Relaxed crystal structures

Ge3SiO8 (Pmmm), relaxed in r2SCAN:
{"group": "Pmmm", "cell": {"a": 6.143, "b": 6.181, "c": 2.82}, "sites": [["Si", "1a", 0, 0, 0], ["Ge", "1f", 0.5, 0.5, 0], ["Ge", "1d", 0.5, 0, 0.5], ["Ge", "1g", 0, 0.5, 0.5], ["O", "2i", 0.2977, 0, 0], ["O", "2k", 0.1947, 0.5, 0], ["O", "2n", 0, 0.1849, 0.5], ["O", "2p", 0.5, 0.3047, 0.5]]}

Ge3SiO8 (Cmmm), relaxed in PBEsol:
{"group": "Cmmm", "cell": {"a": 6.165, "b": 6.187, "c": 5.671}, "sites": [["Si", "2a", 0, 0, 0], ["Ge", "2d", 0, 0, 0.5], ["Ge", "4l", 0, 0.5, 0.2457], ["O", "4g", 0.2971, 0, 0], ["O", "4h", 0.3064, 0, 0.5], ["O", "8n", 0, 0.1894, 0.2382]]}

Al3ReO8 (Cmmm), relaxed in r2SCAN:
{"group": "Cmmm", "cell": {"a": 6.16, "b": 6.468, "c": 5.708}, "sites": [["Re", "2a", 0, 0, 0], ["Al", "2d", 0, 0, 0.5], ["Al", "4l", 0, 0.5, 0.2633], ["O", "4g", 0.3069, 0, 0], ["O", "4h", 0.2979, 0, 0.5], ["O", "8n", 0, 0.195, 0.2377]]}
